Relaxed surfaces of CaZnAlSbO6 (P42/n)

Miller indices refer to the conventional cell with roughly a = 7.5 Å, c = 7.5 Å. A slab's termination, or an adsorbate's site, needn't be the most stable one. Unless it was free, the lattice is the bulk crystal's, which may come from another functional.

A (100) slab (8 Al, 8 Ca, 48 O, 8 Sb and 8 Zn atoms), relaxed in r2SCAN with the first 28 atoms held:
80
Lattice="7.4394 0 0 0 7.5203 0 0 0 28.5098" pbc="T T F"
O 4.138 1.907 12.71
O 7.024 1.853 12.707
O 1.896 3.494 12.691
O 5.612 6.979 12.772
Al 0 0 13.126
Sb 3.72 0 13.126
Sb 0 3.76 13.126
Al 3.72 3.76 13.126
O 1.828 0.541 13.479
O 3.301 5.613 13.541
O 0.416 5.667 13.544
O 5.543 4.026 13.56
O 7.005 0.266 14.949
O 4.155 0.266 15.022
Zn 1.86 1.88 14.985
Ca 5.58 2.084 14.985
O 0.354 3.219 15.018
O 3.366 3.219 14.953
Zn 1.86 5.64 14.985
Ca 5.58 5.844 14.985
O 5.616 4.026 16.411
O 0.418 5.613 16.43
O 3.304 5.667 16.427
O 1.892 0.541 16.492
Sb 0 0 16.845
Al 3.72 0 16.845
Al 0 3.76 16.845
Sb 3.72 3.76 16.845
O 7.007 0.2 7.5
O 3.344 3.332 7.529
O 4.11 0.324 7.607
Ca 5.59 1.977 7.583
O 0.465 3.321 7.59
Ca 5.39 6.058 7.574
Zn 1.894 1.987 7.779
Zn 1.785 4.821 7.817
O 5.635 4.043 8.828
O 3.318 5.643 8.916
O 0.417 5.584 9.029
O 1.881 0.578 9.096
Al 3.696 0.03 9.346
Al 7.396 3.723 9.4
Sb 3.798 3.759 9.439
Sb 0.002 7.494 9.366
O 7 1.903 9.804
O 5.54 6.957 9.773
O 4.165 1.873 9.865
O 1.862 3.509 9.859
O 7.07 4.279 11.227
O 3.282 7.258 11.22
Ca 1.851 1.669 11.272
Zn 5.598 1.812 11.283
O 4.102 4.333 11.305
Ca 1.853 5.445 11.258
Zn 5.608 5.664 11.278
O 0.416 7.256 11.291
O 5.549 6.976 17.202
O 4.145 1.858 17.304
O 7.011 1.896 17.308
O 1.825 3.509 17.337
O 3.28 7.241 18.634
O 4.086 4.314 18.74
O 7.055 4.309 18.673
Zn 5.575 5.691 18.732
O 0.456 7.242 18.709
Ca 1.849 1.728 18.813
Zn 5.58 1.732 18.836
Ca 1.856 5.419 18.797
O 5.621 7.212 20.143
O 4.016 1.909 20.218
O 7.141 1.863 20.224
O 1.874 3.544 20.358
Al 3.822 3.841 20.507
Al 0.076 7.435 20.456
Sb 3.658 7.458 20.513
Sb 7.335 3.837 20.565
O 1.82 0.44 20.915
O 3.385 5.611 20.946
O 0.314 5.693 20.941
O 5.522 3.966 21.157

A (001) slab (8 Al, 8 Ca, 48 O, 8 Sb and 8 Zn atoms), relaxed in r2SCAN:
80
Lattice="7.4394 0 0 0 7.4394 0 0 0 30.0607" pbc="T T F"
O 3.726 5.434 6.973
O 4.443 1.398 7.248
Sb 3.53 7.244 7.669
Al 3.388 3.884 7.763
O 1.711 0.033 7.925
O 1.873 3.2 7.96
Ca 5.742 1.927 9.157
Zn 1.706 1.816 9.344
O 4.201 3.944 9.292
Ca 1.184 5.365 9.291
O 4.168 6.887 9.428
O 6.881 7.029 9.432
O 6.871 3.987 9.521
Zn 5.62 5.466 9.589
O 1.8 0.336 10.73
O 1.724 3.317 10.755
O 4.07 1.757 10.866
O 6.94 1.832 11.037
Sb 3.591 3.646 11.253
Al 7.306 3.658 11.3
Al 3.6 7.353 11.251
Sb 7.346 7.374 11.298
O 3.171 5.534 11.454
O 0.326 5.478 11.55
O 5.431 7.024 11.85
O 5.464 4.002 11.852
Ca 5.439 1.783 12.944
O 3.2 0.352 13.102
Zn 1.742 1.791 13.123
O 0.296 3.236 13.136
O 0.317 0.347 13.196
O 3.196 3.206 13.163
Zn 5.463 5.52 13.169
Ca 1.761 5.488 13.334
O 3.945 5.47 14.474
O 6.975 5.537 14.498
O 5.503 0.356 14.769
O 5.432 3.203 14.774
Al 3.61 3.64 15.027
Sb 7.323 3.646 15.041
Sb 3.603 7.366 15.02
Al 7.33 7.359 15.034
O 1.784 4.076 15.292
O 1.712 6.923 15.287
O 0.225 1.751 15.587
O 3.255 1.817 15.563
Ca 5.481 1.768 16.727
Zn 1.743 1.8 16.891
O 4.037 4.067 16.865
Zn 5.461 5.511 16.937
O 6.916 6.926 16.898
O 4.016 6.956 16.924
O 6.919 4.071 16.959
Ca 1.719 5.503 17.117
O 1.744 0.282 18.208
O 1.711 3.304 18.211
O 4.045 1.758 18.51
O 6.89 1.814 18.607
Al 7.32 3.634 18.81
Sb 3.626 3.654 18.763
Al 3.586 7.378 18.76
Sb 7.311 7.366 18.807
O 3.221 5.552 19.024
O 0.35 5.476 19.195
O 5.52 4.055 19.331
O 5.444 7.037 19.306
O 3.151 0.267 20.539
Zn 1.9 1.746 20.472
O 0.449 3.168 20.633
O 3.161 3.309 20.628
Zn 5.426 5.536 20.716
O 0.481 0.224 20.769
Ca 4.904 1.645 20.77
Ca 2.023 5.646 20.903
O 5.431 3.753 22.135
O 5.593 6.919 22.101
Al 7.107 0.164 22.298
Sb 7.25 3.525 22.392
O 0.723 5.118 22.812
O 0.007 1.714 23.088

A (110) slab (8 Al, 8 Ca, 48 O, 8 Sb and 8 Zn atoms), relaxed in r2SCAN with the first 32 atoms held:
80
Lattice="7.5203 0 0 0 10.5208 0 0 0 25.0314" pbc="T T F"
Zn 1.88 0 11.173
Zn 5.64 0 11.173
O 1.907 2.04 11.175
Sb 0 2.63 11.173
Al 3.76 2.63 11.173
O 5.613 3.22 11.172
Zn 1.88 5.26 11.173
Zn 5.64 5.26 11.173
O 5.613 7.301 11.175
Sb 0 7.891 11.173
Al 3.76 7.891 11.173
O 1.907 8.48 11.172
O 3.219 4.173 12.216
O 4.301 9.433 12.216
O 6.979 1.042 12.261
O 0.541 6.303 12.261
O 4.026 1.648 12.77
O 0.266 3.663 12.822
O 3.494 6.909 12.77
O 7.254 8.924 12.822
O 5.667 5.259 13.214
O 1.853 10.519 13.214
Al 0 0 13.804
Sb 3.76 0 13.804
Ca 2.084 2.63 13.804
Ca 5.844 2.63 13.804
Al 0 5.26 13.804
Sb 3.76 5.26 13.804
Ca 1.676 7.891 13.804
Ca 5.436 7.891 13.804
O 5.667 0.002 14.393
O 1.853 5.262 14.393
O 3.461 1.553 7.43
O 4.059 6.813 7.43
O 7.246 3.834 7.581
O 0.274 9.094 7.581
O 5.662 0.034 8.056
O 1.859 5.295 8.056
Ca 1.631 2.789 8.21
Ca 5.89 8.049 8.21
Ca 5.568 2.622 8.266
Ca 1.953 7.882 8.266
Sb 3.797 0.152 8.651
Al 0.036 5.14 8.703
Sb 3.723 5.413 8.651
Al 7.484 10.401 8.703
O 1.864 0.04 9.124
O 5.656 5.301 9.124
O 7.314 1.622 9.433
O 3.551 3.602 9.397
O 0.207 6.882 9.433
O 3.969 8.863 9.397
O 4.319 1.127 10.232
O 0.563 4.225 10.18
O 3.201 6.387 10.232
O 6.957 9.486 10.18
O 0.25 1.542 14.738
O 4.015 3.577 14.724
O 7.27 6.802 14.738
O 3.506 8.837 14.724
O 3.23 1.129 15.442
O 4.29 6.389 15.442
O 6.867 4.058 15.533
O 0.654 9.318 15.533
Al 3.799 2.789 16.33
Al 3.721 8.049 16.33
Sb 0.007 2.407 16.436
Sb 7.513 7.667 16.436
O 1.838 3.211 16.451
O 5.682 8.472 16.451
O 5.508 1.921 16.612
Zn 2.349 5.193 16.564
O 2.012 7.182 16.612
Zn 5.172 10.454 16.564
Zn 5.566 5.222 16.723
Zn 1.955 10.483 16.723
O 4.004 4.284 17.285
O 3.517 9.545 17.285
O 0.515 0.967 17.549
O 7.005 6.227 17.549

A (210) slab (16 Al, 16 Ca, 96 O, 16 Sb and 16 Zn atoms), relaxed in r2SCAN with the first 56 atoms held:
160
Lattice="7.5203 0 0 0 16.6349 0 0 0 28.3279" pbc="T T F"
O 0.266 7.113 11.896
O 1.907 12.205 11.853
O 4.301 15.501 11.856
O 3.494 1.437 12.128
O 5.667 3.142 12.229
O 0.541 9.794 12.198
Ca 2.084 5.822 12.5
Ca 5.844 5.822 12.5
Zn 1.88 14.14 12.5
Zn 5.64 14.14 12.5
O 0.541 1.85 12.803
O 5.667 8.502 12.772
O 3.494 10.208 12.873
O 0.266 4.531 13.105
O 4.301 12.778 13.145
O 1.907 16.075 13.148
Sb 0 0 13.332
Al 3.76 0 13.332
Al 0 8.317 13.332
Sb 3.76 8.317 13.332
O 5.613 0.56 13.517
O 3.219 3.857 13.519
O 7.254 12.103 13.559
O 4.026 6.427 13.791
O 1.853 8.133 13.892
O 6.979 14.785 13.862
Zn 1.88 2.495 14.164
Zn 5.64 2.495 14.164
Ca 1.676 10.813 14.164
Ca 5.436 10.813 14.164
O 1.853 13.493 14.436
O 6.979 6.841 14.466
O 4.026 15.198 14.537
O 3.219 1.134 14.809
O 5.613 4.43 14.811
O 7.254 9.522 14.769
Sb 0 4.99 14.996
Al 3.76 4.99 14.996
Al 0 13.308 14.996
Sb 3.76 13.308 14.996
O 0.266 0.459 15.222
O 1.907 5.551 15.18
O 4.301 8.847 15.183
O 0.541 3.14 15.525
O 3.494 11.418 15.455
O 5.667 13.123 15.556
Zn 1.88 7.486 15.827
Zn 5.64 7.486 15.827
Ca 2.084 15.803 15.827
Ca 5.844 15.803 15.827
O 5.667 1.848 16.099
O 0.541 11.831 16.13
O 3.494 3.554 16.2
O 0.266 14.512 16.432
O 4.301 6.124 16.472
O 1.907 9.421 16.474
O 6.998 3.653 7.531
O 3.907 11.674 7.597
Ca 5.396 7.448 7.66
O 1.547 10.354 7.733
O 0.533 0.255 7.996
O 5.494 1.206 7.986
Zn 6.367 15.907 7.95
Sb 0.018 2.039 8.244
O 7.126 6.284 8.183
O 3.678 14.347 8.179
O 2.184 2.512 8.266
O 5.905 9.704 8.252
Sb 3.395 10.041 8.32
O 3.43 8.167 8.418
Ca 1.908 12.942 8.363
O 7.463 14.155 8.435
Al 3.83 1.677 8.601
O 4.175 5.526 8.574
Al 0.08 9.954 8.677
Zn 5.858 4.597 8.814
Ca 5.619 12.694 8.786
Zn 2.532 4.328 9.038
O 3.438 0.262 9.564
O 0.587 8.582 9.649
O 0.178 11.422 9.686
O 5.713 15.391 9.702
O 4.365 2.873 9.819
O 1.955 6.076 9.867
Al 3.771 6.594 10.026
Sb 0.086 6.689 9.97
Sb 3.766 14.974 9.969
O 5.551 7.348 10.135
O 7.335 2.136 10.163
O 3.286 10.401 10.221
Al 7.478 14.815 10.154
O 6.961 4.86 10.534
O 4.097 13.071 10.469
O 1.815 14.789 10.467
Ca 5.485 0.842 10.911
Ca 1.682 0.861 10.869
Zn 5.524 9.146 10.854
Zn 1.924 9.13 10.987
O 1.896 3.492 11.073
O 6.958 13.483 11.217
O 4.025 5.238 11.275
O 5.625 11.01 11.444
O 7.34 16.202 11.42
O 3.247 7.784 11.463
Al 0.031 3.392 11.616
Al 3.744 11.689 11.621
Sb 7.519 11.652 11.636
Sb 3.775 3.34 11.677
Sb 3.771 1.644 16.643
Al 0.007 1.594 16.724
Al 3.763 9.963 16.693
Sb 7.515 9.984 16.664
O 7.257 5.439 16.918
O 5.624 10.606 16.887
O 3.259 13.84 16.877
O 6.94 8.176 17.141
O 3.983 16.376 17.065
O 1.874 1.459 17.247
Ca 5.457 4.122 17.431
Zn 1.916 12.541 17.352
Ca 1.666 4.121 17.522
Zn 5.58 12.517 17.459
O 6.952 0.163 17.797
O 1.837 6.716 17.756
O 4.001 8.6 17.973
O 5.586 14.382 18.049
O 7.297 2.841 18.13
O 3.239 11.201 18.134
Al 7.403 6.776 18.204
Sb 7.475 15.018 18.314
O 4.306 2.16 18.429
Sb 3.78 6.634 18.36
Al 3.877 15.069 18.398
O 0.276 10.299 18.606
O 0.58 13.153 18.704
O 1.918 15.488 18.654
O 3.504 4.729 18.811
O 5.664 6.549 18.808
Zn 2.505 0.778 19.222
Ca 2.113 9.081 19.408
Ca 5.802 8.903 19.481
Al 0.12 11.736 19.613
Al 3.833 3.245 19.731
O 5.829 11.722 19.723
O 0.291 7.666 19.751
O 3.621 13.58 19.81
O 4.076 16.238 19.809
O 0.5 4.769 19.935
Sb 3.765 11.701 19.943
Sb 7.353 2.979 20.046
Zn 5.865 0.103 20.121
O 2.195 2.54 20.075
O 3.168 7.137 20.16
O 7.193 15.222 20.222
O 5.479 3.474 20.382
Zn 1.502 6.282 20.384
O 1.655 11.744 20.588
O 3.935 9.995 20.682
Ca 1.699 14.318 20.665
O 7.222 1.283 20.829

A (101) slab (8 Al, 8 Ca, 48 O, 8 Sb and 8 Zn atoms), relaxed in r2SCAN with the first 32 atoms held:
80
Lattice="7.4394 0 0 0 10.5783 0 0 0 25.1598" pbc="T T F"
O 5.612 5.211 10.683
O 5.616 0.552 11.193
Ca 1.86 7.846 11.172
Al 0 0.057 11.315
Sb 3.72 0.057 11.315
Zn 1.86 2.702 11.315
Al 0 5.346 11.315
Sb 3.72 5.346 11.315
Zn 5.58 7.991 11.315
O 1.824 10.141 11.437
Ca 5.58 2.847 11.459
O 1.828 5.482 11.947
O 0.418 1.667 12.323
O 7.024 6.958 12.321
O 3.304 1.707 12.359
O 4.138 6.995 12.361
O 7.005 4.253 12.799
O 4.155 4.202 12.85
O 4.073 9.69 13.041
O 7.086 9.735 12.995
O 1.896 8.136 13.464
O 5.547 2.097 13.831
Ca 1.86 10.519 13.816
Zn 5.58 0.086 13.96
Sb 0 2.73 13.96
Al 3.72 2.73 13.96
Zn 1.86 5.375 13.96
Sb 0 8.02 13.96
Al 3.72 8.02 13.96
O 1.892 3.364 14.089
Ca 5.58 5.52 14.103
O 5.543 7.903 14.456
O 7.126 9.363 7.483
O 7.202 4.381 7.781
O 3.801 9.505 7.783
O 4.001 4.315 7.875
O 1.937 2.776 8.095
Ca 1.983 5.166 8.236
Zn 5.534 5.235 8.499
Zn 2.149 10.375 8.49
Ca 5.546 0.037 8.616
O 5.477 7.271 8.569
Sb 0.091 2.74 8.729
Sb 7.33 8.006 8.744
Al 3.701 2.826 8.793
Al 3.762 8.074 8.827
O 1.837 8.37 8.819
O 5.583 2.337 8.886
O 0.406 0.906 9.444
O 3.396 1.058 9.581
O 0.413 6.387 9.732
O 3.261 6.47 9.739
O 0.382 3.677 10.404
O 3.328 3.651 10.376
O 4.097 8.943 10.396
O 6.998 9.029 10.374
O 0.329 6.255 14.809
O 3.38 6.309 14.805
O 0.442 1.173 15.003
O 3.282 1.251 14.98
O 7.084 3.795 15.645
O 3.28 9.007 15.605
O 0.341 9.1 15.606
O 4.146 3.735 15.701
O 5.576 10.335 16.106
Al 0.003 0.205 16.437
Sb 3.642 0.156 16.498
Al 0.118 5.533 16.476
Sb 3.651 5.473 16.547
O 5.627 5.719 16.627
Ca 1.68 2.539 16.774
Zn 5.615 2.587 16.788
O 1.828 4.808 16.856
Ca 5.731 7.985 16.874
Zn 1.801 8.109 16.879
O 1.797 10.559 17.175
O 0.287 7.044 17.398
O 7.109 1.604 17.466
O 3.496 7.095 17.543
O 3.985 1.661 17.609

A (112) slab (16 Al, 16 Ca, 96 O, 16 Sb and 16 Zn atoms), relaxed in r2SCAN with the first 60 atoms held:
160
Lattice="10.5208 0 0 0 12.9323 0 0 0 27.7624" pbc="T T F"
O 5.262 1.651 11.757
O 5.262 8.149 11.801
O 6.303 12.086 11.929
Ca 7.891 1.068 11.956
O 4.173 5.583 11.956
Ca 2.63 7.534 11.956
Al 2.63 4.42 12.122
Al 7.891 4.42 12.122
Sb 2.63 10.886 12.122
Sb 7.891 10.886 12.122
Ca 2.63 1.306 12.288
O 1.088 3.257 12.288
Ca 7.891 7.772 12.288
O 9.479 9.687 12.314
O 10.519 0.692 12.443
O 10.519 7.189 12.487
O 8.873 2.966 12.834
O 1.597 9.391 12.864
O 6.348 3.887 13.168
O 4.218 10.316 13.194
O 3.612 3.275 13.267
O 6.857 9.7 13.296
O 2.04 5.499 13.628
O 8.48 5.496 13.63
Sb 0 2.28 13.651
Sb 5.26 2.28 13.651
Zn 0 5.513 13.651
Zn 5.26 5.513 13.651
Al 0 8.746 13.651
Al 5.26 8.746 13.651
Zn 0 11.979 13.651
O 2.04 11.997 13.672
Zn 5.26 11.979 13.651
O 8.48 11.994 13.674
O 6.909 1.285 14.036
O 3.663 7.793 14.006
O 4.173 0.674 14.134
O 6.303 7.177 14.108
O 8.924 8.102 14.439
O 1.648 1.594 14.468
O 0.002 10.304 14.816
O 0.002 3.869 14.86
O 9.433 1.303 15.015
Ca 7.891 3.255 15.015
O 1.042 7.806 14.988
Ca 2.63 9.721 15.015
Al 2.63 0.141 15.181
Al 7.891 0.141 15.181
Sb 2.63 6.607 15.181
Sb 7.891 6.607 15.181
Ca 2.63 3.492 15.347
Ca 7.891 9.958 15.347
O 6.348 11.91 15.347
O 4.218 5.407 15.373
O 5.259 2.91 15.546
O 5.259 9.344 15.502
O 6.857 5.111 15.923
O 3.612 11.619 15.893
O 1.088 12.54 16.227
O 9.479 6.036 16.253
O 1.882 0.909 7.631
O 8.668 0.827 7.667
Zn 0.017 0.708 7.753
O 7.891 3.601 7.897
O 1.934 9.863 8.201
O 8.771 9.677 8.315
Zn 0.078 10.103 8.581
O 1.232 3.406 8.815
O 0.27 5.972 8.759
Ca 7.837 11.772 8.796
Ca 2.505 5.301 8.935
O 10.476 12.074 8.884
Sb 7.989 2.121 9.002
Ca 2.773 11.869 9.024
Sb 2.493 2.004 9.141
O 4.156 1.06 9.218
Ca 7.768 5.401 9.177
O 6.438 7.577 9.201
O 5.175 5.02 9.386
Al 7.883 8.628 9.366
Al 2.499 8.741 9.385
O 5.296 11.504 9.418
O 3.586 7.321 9.586
O 6.813 0.769 9.703
O 9.553 1.745 10.105
O 8.846 7.431 10.171
O 1.074 8.186 10.2
O 1.525 0.931 10.351
Al 5.232 0.068 10.51
Zn 0.077 3.396 10.51
Sb 5.266 6.596 10.512
O 3.239 3.303 10.561
O 7.295 3.307 10.601
Zn 5.265 3.367 10.566
Sb 0.023 6.584 10.557
O 3.312 9.76 10.614
O 7.252 9.787 10.581
Zn 5.279 9.938 10.568
Al 0.029 12.802 10.623
O 8.838 12.115 10.923
O 9.435 4.93 11.024
O 1.687 5.558 11.027
O 1.12 11.418 11.066
O 6.898 5.867 11.407
O 3.681 12.374 11.391
O 8.877 11.952 16.347
O 1.574 5.434 16.447
Zn 0.074 1.32 16.535
Al 10.507 4.445 16.545
Zn 5.251 7.617 16.492
O 3.226 7.764 16.648
Zn 5.283 1.276 16.652
O 7.345 1.318 16.717
Al 5.295 4.531 16.727
O 7.263 7.732 16.699
Zn 10.486 7.716 16.694
Sb 5.264 10.931 16.66
Sb 10.504 10.901 16.724
O 3.196 1.215 16.774
O 8.994 3.605 17.136
O 9.376 9.338 17.141
O 1.057 2.897 17.155
O 1.691 10.059 17.242
O 6.926 10.296 17.53
O 3.702 3.849 17.611
O 5.218 6.134 17.771
O 5.315 12.573 17.789
O 4.136 9.973 18.025
O 6.361 3.671 18.117
Al 2.718 8.711 18.072
Al 7.669 8.745 18.128
Ca 2.853 11.955 18.114
Sb 7.892 2.412 18.328
O 9.48 1.139 18.382
Sb 2.649 2.332 18.352
O 1.12 7.805 18.383
Ca 7.83 12.207 18.408
Ca 8.08 5.489 18.511
Ca 2.422 5.606 18.704
O 10.329 11.49 18.686
Al 0.165 0.172 19.035
O 8.784 7.719 19.043
O 1.728 0.742 19.148
O 10.504 5.606 19.295
O 6.17 8.561 19.301
O 6.899 1.183 19.446
O 4.298 1.797 19.373
O 3.5 7.756 19.451
Al 5.356 0.172 19.605
Zn 5.01 3.666 19.571
Sb 5.223 6.792 19.624
O 1.836 3.486 19.677
Zn 10.503 3.682 19.736
Zn 5.245 10.312 19.723
O 8.668 3.433 19.778
Sb 10.458 7.45 19.942
O 6.463 11.71 20.129
O 4.063 11.906 20.065
O 4.156 5.244 20.192
O 6.789 6.001 20.257

A (201) slab (16 Al, 16 Ca, 96 O, 16 Sb and 16 Zn atoms), relaxed in r2SCAN with the first 66 atoms held:
160
Lattice="7.4394 0 0 0 16.7799 0 0 0 28.9789" pbc="T T F"
O 1.896 6.767 11.792
O 4.135 13.308 11.83
O 7.021 13.358 11.851
O 5.616 15.634 12.028
O 3.285 10.786 12.15
O 0.435 10.754 12.215
Sb 0 6.813 12.3
Al 3.72 6.813 12.3
Al 0 15.203 12.3
Sb 3.72 15.203 12.3
O 7.005 2.872 12.386
O 4.155 2.84 12.45
O 1.824 14.772 12.572
O 0.418 0.268 12.749
O 3.304 0.318 12.771
O 5.543 6.859 12.808
Ca 1.86 12.51 13.043
Zn 1.86 4.303 13.134
Zn 5.58 12.693 13.134
Ca 5.58 4.486 13.224
O 5.612 9.855 13.41
O 0.416 8.337 13.521
O 3.301 8.29 13.494
O 3.366 5.518 13.699
O 0.354 5.489 13.756
O 1.892 2.435 13.89
O 5.547 1.152 14.044
Sb 0 1.794 13.967
Al 3.72 1.794 13.967
Al 0 10.183 13.967
Sb 3.72 10.183 13.967
O 4.073 14.849 14.236
O 7.086 14.878 14.178
O 7.024 12.03 14.414
O 4.138 12.077 14.44
O 1.828 10.512 14.524
Ca 1.86 15.881 14.71
Zn 1.86 7.674 14.801
Zn 5.58 16.064 14.801
Ca 5.58 7.857 14.891
O 1.896 13.508 15.127
O 4.135 3.269 15.164
O 7.021 3.319 15.185
O 5.616 5.595 15.362
O 0.435 0.715 15.549
O 3.285 0.747 15.484
Al 0 5.164 15.634
Sb 3.72 5.164 15.634
Sb 0 13.554 15.634
Al 3.72 13.554 15.634
O 7.005 9.613 15.72
O 4.155 9.581 15.784
O 1.824 4.733 15.906
O 0.418 7.009 16.083
O 3.304 7.059 16.105
O 5.543 13.599 16.142
Ca 1.86 2.471 16.377
Zn 5.58 2.654 16.468
Zn 1.86 11.044 16.468
Ca 5.58 11.227 16.558
O 5.612 16.596 16.744
O 3.301 15.031 16.828
O 0.416 15.078 16.855
O 3.366 12.259 17.033
O 0.354 12.23 17.09
O 1.892 9.176 17.224
O 7.256 1.303 7.592
O 3.993 1.349 7.695
Ca 1.949 2.357 7.742
Zn 5.611 2.127 8.207
Ca 5.352 11.357 8.327
O 1.974 16.681 8.388
O 5.598 9.052 8.473
O 4.054 6.632 8.608
O 7.076 6.774 8.69
O 3.112 3.959 8.839
O 0.587 3.83 8.914
O 1.836 8.143 9.025
O 6.941 12.83 9.006
Sb 0.163 0.096 9.063
Al 3.675 0.234 9.071
Sb 3.801 8.467 9.067
Al 7.304 8.497 9.133
O 3.924 12.976 9.16
O 5.617 16.65 9.306
Ca 1.696 5.805 9.355
O 3.419 10.35 9.355
O 0.316 10.226 9.454
Zn 5.622 5.959 9.661
Zn 2.242 14.12 9.72
O 5.625 3.106 9.971
Ca 5.584 14.35 9.971
O 3.368 1.518 10.307
O 0.419 15.373 10.285
O 3.438 15.585 10.325
O 0.387 1.506 10.355
Al 0.057 3.442 10.615
Sb 3.703 3.483 10.612
Sb 0 11.804 10.562
Al 3.666 11.819 10.596
O 1.866 12.434 10.63
O 5.505 11.235 10.74
O 7.06 8.203 10.94
O 4.085 8.172 10.977
O 4.225 5.33 11.095
O 7.027 5.284 11.051
O 1.835 3.691 11.279
Ca 1.835 9.18 11.321
Ca 5.575 1.119 11.545
Zn 5.574 9.41 11.505
Zn 1.889 1.104 11.61
Sb 3.725 0.159 17.269
Al 7.433 0.187 17.331
Sb 0.015 8.549 17.312
Al 3.697 8.519 17.309
O 5.555 7.935 17.404
O 7.059 4.82 17.517
O 4.084 4.793 17.573
O 4.107 2.043 17.718
O 7.024 1.966 17.743
O 1.83 0.388 17.885
Ca 1.859 5.796 18
Zn 5.578 6.024 18.113
Zn 1.794 14.602 18.206
Ca 5.682 14.614 18.24
O 1.869 3.507 18.468
O 4.145 10.029 18.621
O 7.054 10.094 18.618
O 3.281 7.438 18.734
O 0.477 7.398 18.791
Al 0.068 11.919 18.862
Sb 3.649 11.889 18.907
O 5.583 12.303 18.917
Al 3.779 3.457 18.969
Sb 7.373 3.504 18.997
O 4.24 16.374 19.049
O 7.061 16.334 19.218
O 1.823 11.415 19.439
O 0.281 13.691 19.417
O 3.315 13.758 19.381
O 5.531 3.435 19.506
Zn 1.888 0.959 19.89
Ca 1.767 9.135 20.049
Ca 5.512 1.25 20.076
O 5.64 6.51 20.063
Zn 5.691 9.109 20.075
O 3.361 4.922 20.219
O 0.453 4.988 20.248
Al 3.694 15.243 20.317
O 3.306 2.253 20.363
O 0.424 2.233 20.457
Al 0.079 6.808 20.471
Sb 3.719 6.817 20.507
O 2.093 15.881 20.601
Sb 7.391 15.143 20.81
Zn 1.957 3.675 20.865
O 5.286 15.065 20.987
O 1.878 7.034 21.13
O 7.202 8.487 21.051
O 4.08 8.619 21.093

A (001) slab (16 Al, 16 Ca, 96 O, 16 Sb and 16 Zn atoms), relaxed in r2SCAN with the first 58 atoms held:
160
Lattice="10.5208 0 0 0 10.5208 0 0 0 28.9257" pbc="T T F"
Ca 5.26 2.63 11.678
Ca 0 7.891 11.678
O 3.672 1.088 12.813
O 6.848 4.173 12.813
O 8.933 6.348 12.813
O 1.588 9.433 12.813
O 1.033 1.648 13.088
O 9.488 3.612 13.088
O 6.294 6.909 13.088
O 4.227 8.873 13.088
Sb 0 0 13.354
Sb 5.26 0 13.354
Al 2.63 2.63 13.354
Al 7.891 2.63 13.354
Sb 0 5.26 13.354
Sb 5.26 5.26 13.354
Al 2.63 7.891 13.354
Al 7.891 7.891 13.354
O 6.294 1.648 13.62
O 4.227 3.612 13.62
O 1.033 6.909 13.62
O 9.488 8.873 13.62
O 8.933 1.088 13.895
O 1.588 4.173 13.895
O 3.672 6.348 13.895
O 6.848 9.433 13.895
Ca 0 2.63 15.03
Ca 5.26 7.891 15.03
Zn 2.63 0 15.234
Zn 7.891 0 15.234
O 2.628 2.04 15.207
O 7.893 3.22 15.207
Zn 2.63 5.26 15.234
Zn 7.891 5.26 15.234
O 7.889 7.301 15.207
O 2.632 8.48 15.207
O 4.671 0.002 15.261
O 5.85 5.259 15.261
O 9.931 5.262 15.261
O 0.59 10.519 15.261
Ca 5.26 2.63 15.438
Ca 0 7.891 15.438
O 6.803 1.042 16.573
O 3.718 4.218 16.573
O 1.543 6.303 16.573
O 8.978 9.479 16.573
O 9.539 1.597 16.849
O 0.982 3.663 16.849
O 4.278 6.857 16.849
O 6.242 8.924 16.849
Al 0 0 17.114
Al 5.26 0 17.114
Sb 2.63 2.63 17.114
Sb 7.891 2.63 17.114
Al 0 5.26 17.114
Al 5.26 5.26 17.114
Sb 2.63 7.891 17.114
Sb 7.891 7.891 17.114
Ca 0.177 2.614 7.526
Ca 5.2 7.887 7.543
Zn 2.662 0.225 7.632
O 7.871 3.381 7.632
Zn 8.304 5.258 7.646
O 0.774 0.214 7.691
O 2.661 2.338 7.692
O 10.232 5.22 7.724
O 5.102 5.383 7.666
O 7.74 7.107 7.67
O 2.733 7.838 7.661
O 4.474 10.268 7.738
Ca 5.096 2.99 7.848
Ca 0.225 7.568 7.854
Zn 3.176 5.695 8.007
Zn 7.89 0 8.439
O 6.593 1.248 8.845
O 9.183 9.26 8.816
O 9.355 1.466 9.102
O 6.434 9.061 9.148
O 1.65 6.196 9.263
Al 5.089 0.046 9.435
O 0.875 3.528 9.417
O 3.638 4.271 9.355
Al 0.173 10.483 9.399
Sb 7.832 2.75 9.495
O 4.399 6.986 9.516
Sb 7.95 7.765 9.512
Sb 2.596 2.634 9.649
Al 0.056 5.184 9.585
Al 5.257 5.328 9.665
Sb 2.675 7.911 9.666
O 4.256 1.627 9.839
O 6.182 3.733 9.801
O 9.61 6.809 9.819
O 1.005 8.88 9.766
O 1.517 1.03 10.192
O 8.972 4.217 10.152
O 6.812 6.299 10.186
O 3.736 9.489 10.224
Ca 10.426 2.535 11.283
Ca 5.394 8.022 11.305
O 9.914 0.007 11.422
O 7.861 2.058 11.406
Zn 2.622 5.247 11.39
O 7.922 8.465 11.419
O 5.874 10.506 11.432
Zn 2.621 0.021 11.514
O 0.575 5.232 11.468
Zn 7.907 5.249 11.508
O 4.677 5.268 11.489
O 2.593 7.317 11.544
Zn 7.896 0.004 11.552
O 2.604 3.189 11.553
O 4.281 1.603 17.393
O 6.24 3.656 17.393
O 9.541 6.865 17.393
O 0.979 8.918 17.393
O 1.549 1.047 17.705
O 8.971 4.213 17.705
O 6.81 6.308 17.705
O 3.711 9.474 17.705
O 5.858 0 18.939
O 9.924 0 18.939
Ca 0 2.631 18.867
O 0.597 5.26 18.939
O 4.663 5.261 18.939
Ca 5.26 7.89 18.867
Zn 7.891 0 19.015
O 7.878 2.033 19.005
O 2.641 3.228 19.006
Zn 2.63 5.26 18.994
O 2.619 7.293 19.006
O 7.903 8.488 19.005
Zn 2.63 0 19.162
Zn 7.891 5.26 19.163
Ca 5.26 2.631 19.259
Ca 0.001 7.89 19.259
O 3.74 1.142 20.449
O 6.779 4.119 20.449
O 9.002 6.402 20.449
O 1.52 9.379 20.449
O 1.154 1.529 20.686
O 9.366 3.731 20.686
O 6.415 6.789 20.686
O 4.106 8.992 20.686
Sb 10.426 0.026 20.837
Al 7.908 2.527 20.778
Al 2.611 2.736 20.779
Sb 0.097 5.233 20.838
Sb 5.164 5.288 20.838
Al 2.649 7.785 20.779
Al 7.873 7.994 20.778
Sb 5.355 10.494 20.837
O 6.315 1.625 21.192
O 4.205 3.636 21.192
O 1.056 6.885 21.192
O 9.466 8.896 21.192
O 8.966 1.15 21.334
O 1.552 4.107 21.342
O 3.709 6.414 21.342
O 6.815 9.371 21.334
